Relaxed point defects in ZrCuGe (Pnma)

Each is one defect in a periodic cell, named by the atoms that it adds and removes. Nearby atoms may have rearranged, and its site needn't be the most stable one. Unless it was free, the lattice is the bulk crystal's, which may come from another functional.

One Zr vacancy (Cu16Ge16Zr15), relaxed in PBEsol:
47
Lattice="-6.4999 0 7.3104 -6.4999 0 -7.3104 6.4999 -7.9579 0" pbc="T T T"
Ge -1.448 -6.963 -6.585
Zr -3.327 -5.001 -5.885
Zr -6.568 -1.014 -5.11
Ge 1.775 -6.963 -4.354
Ge -4.706 -2.999 -4.391
Cu -2.123 -6.963 -4.197
Cu -2.168 -2.999 -4.205
Cu -4.344 -4.978 -3.102
Cu -4.383 -1.011 -3.099
Ge -1.736 -4.996 -2.904
Ge -8.235 -0.972 -2.904
Ge -1.814 -0.994 -2.937
Zr -6.445 -3.017 -2.216
Zr 0.055 -2.952 -2.216
Zr -3.176 -6.963 -1.456
Zr 3.276 -6.963 -1.46
Zr -3.197 -2.986 -1.443
Ge 1.415 -4.975 -0.753
Ge -5.085 -0.993 -0.753
Ge -5.053 -4.986 -0.731
Cu -7.637 -4.98 -0.569
Cu -1.094 -4.987 -0.572
Cu -7.594 -0.981 -0.572
Cu -1.137 -0.988 -0.569
Cu 1.071 -6.963 0.505
Cu -5.36 -6.963 0.583
Cu -5.369 -2.983 0.559
Cu 1.131 -2.985 0.559
Ge -1.451 -6.963 0.738
Ge -7.958 -2.983 0.738
Ge -1.458 -2.985 0.738
Zr -3.312 -4.977 1.448
Zr -9.812 -0.991 1.448
Zr -3.327 -0.967 1.425
Zr -6.568 -4.954 2.2
Zr -0.074 -4.972 2.206
Zr -6.574 -0.996 2.206
Ge 1.78 -6.963 2.903
Ge -4.706 -2.969 2.919
Cu -2.145 -6.963 3.083
Cu -2.168 -2.97 3.106
Cu -4.383 -4.957 4.211
Cu -4.344 -0.991 4.209
Ge -1.814 -4.974 4.373
Zr 0.055 -6.963 5.093
Zr -3.197 -2.983 5.867
Ge -5.053 -0.983 6.579

One Cu vacancy (Cu15Ge16Zr16), relaxed in PBEsol:
47
Lattice="-6.4999 0 7.3104 -6.4999 0 -7.3104 6.4999 -7.9579 0" pbc="T T T"
Zr -3.316 -4.962 -5.861
Zr -6.534 -0.952 -5.145
Ge -4.69 -2.977 -4.372
Cu -2.128 -6.963 -4.23
Cu -2.097 -2.987 -4.23
Cu -4.389 -4.963 -3.062
Cu -4.384 -0.978 -3.084
Ge -1.798 -4.972 -2.946
Ge -8.298 -0.996 -2.946
Ge -1.807 -0.997 -2.925
Zr 0.06 -6.963 -2.222
Zr -6.434 -2.992 -2.199
Zr 0.066 -2.976 -2.199
Zr -3.207 -6.963 -1.453
Zr 3.291 -6.963 -1.456
Zr -3.198 -2.987 -1.448
Ge 1.439 -4.969 -0.718
Ge -5.061 -0.999 -0.718
Ge -5.065 -5.072 -0.648
Cu -7.613 -4.987 -0.562
Cu -1.127 -4.977 -0.58
Cu -7.627 -0.991 -0.58
Cu -1.113 -0.981 -0.562
Ge -11.564 -0.897 -0.648
Cu 1.118 -6.963 0.573
Cu -5.361 -3.007 0.562
Cu 1.139 -2.962 0.562
Ge -1.455 -6.963 0.718
Ge 5.026 -6.963 0.717
Ge -7.935 -2.986 0.714
Ge -1.435 -2.982 0.714
Zr -3.316 -1.006 1.449
Zr -3.295 -4.967 1.462
Zr -9.794 -1.002 1.462
Zr -6.534 -5.017 2.166
Zr -0.052 -4.969 2.211
Zr -6.552 -0.999 2.211
Ge -4.694 -6.963 2.864
Ge 1.805 -6.963 2.948
Ge -4.69 -2.991 2.938
Cu -2.106 -6.963 3.093
Cu -2.097 -2.981 3.08
Cu -4.384 -4.991 4.226
Cu -4.389 -1.005 4.249
Ge -1.807 -4.971 4.385
Zr 0.064 -6.963 5.132
Zr -3.198 -2.982 5.862

One Ge vacancy (Cu16Ge15Zr16), relaxed in PBEsol:
47
Lattice="-6.4999 0 7.3104 -6.4999 0 -7.3104 6.4999 -7.9579 0" pbc="T T T"
Ge -1.431 -6.963 -6.586
Zr -3.306 -4.972 -5.886
Zr -6.556 -0.989 -5.09
Ge -4.699 -3.006 -4.385
Cu -2.164 -6.963 -4.206
Cu -2.116 -3.008 -4.223
Cu -4.349 -5.029 -3.092
Cu -4.383 -1.007 -3.085
Ge -1.792 -4.988 -2.892
Ge -8.292 -0.98 -2.892
Ge -1.83 -0.993 -2.941
Zr 0.084 -6.963 -2.248
Zr -6.438 -2.995 -2.221
Zr 0.061 -2.973 -2.221
Zr 3.319 -6.963 -1.448
Zr -3.18 -3.012 -1.439
Zr -3.109 -6.963 -1.307
Ge -5.055 -4.991 -0.733
Ge 1.446 -4.965 -0.732
Ge -5.054 -1.003 -0.732
Cu -7.623 -4.968 -0.573
Cu -1.123 -1 -0.573
Cu -1.08 -5.135 -0.465
Cu -7.58 -0.834 -0.465
Cu 0.948 -6.963 0.474
Cu -5.353 -6.963 0.573
Cu -5.371 -2.998 0.558
Cu 1.129 -2.97 0.558
Ge -7.929 -2.959 0.708
Ge -1.429 -3.01 0.708
Zr -3.306 -0.996 1.425
Zr -3.302 -4.957 1.466
Zr -9.802 -1.011 1.466
Zr -6.556 -4.98 2.22
Zr -0.086 -4.98 2.192
Zr -6.586 -0.988 2.192
Ge 1.767 -6.963 2.842
Ge -4.658 -6.963 2.916
Ge -4.699 -2.962 2.925
Cu -2.108 -6.963 3.01
Cu -2.116 -2.96 3.088
Cu -4.383 -4.961 4.226
Cu -4.349 -0.939 4.219
Ge -1.83 -4.976 4.369
Zr 0.042 -6.963 5.05
Zr -3.18 -2.957 5.872
Ge -5.055 -0.977 6.578
